Relaxed structures from a DFT study of the 180° domain wall on (11-20) in wurtzite ZnO

They can include metastable forms and reference structures, such as a clean host or a free molecule. Learned potentials proposed many of the starting structures, and made any amorphous part.

The unit cell (ZnO), relaxed in r2SCAN+rVV10:
{"group": "P6_3mc", "cell": {"a": 3.387, "c": 4.867}, "sites": [["O", "2b", "1/3", "2/3", 0.4562], ["Zn", "2b", "1/3", "2/3", 0.0438]]}

The unit cell (ZnO), relaxed in LDA:
{"group": "P6_3mc", "cell": {"a": 3.347, "c": 4.846}, "sites": [["O", "2b", "1/3", "2/3", 0.4545], ["Zn", "2b", "1/3", "2/3", 0.0455]]}

The unit cell (ZnO), relaxed in HSE06:
{"group": "P6_3mc", "cell": {"a": 3.412, "c": 4.933}, "sites": [["O", "2b", "1/3", "2/3", 0.4537], ["Zn", "2b", "1/3", "2/3", 0.0463]]}

The unit cell (ZnO), relaxed in r2SCAN:
{"group": "P6_3mc", "cell": {"a": 3.398, "c": 4.9}, "sites": [["O", "2b", "1/3", "2/3", 0.4549], ["Zn", "2b", "1/3", "2/3", 0.0451]]}

The unit cell (ZnO), relaxed in PBEsol:
{"group": "P6_3mc", "cell": {"a": 3.391, "c": 4.91}, "sites": [["O", "2b", "1/3", "2/3", 0.4541], ["Zn", "2b", "1/3", "2/3", 0.0459]]}
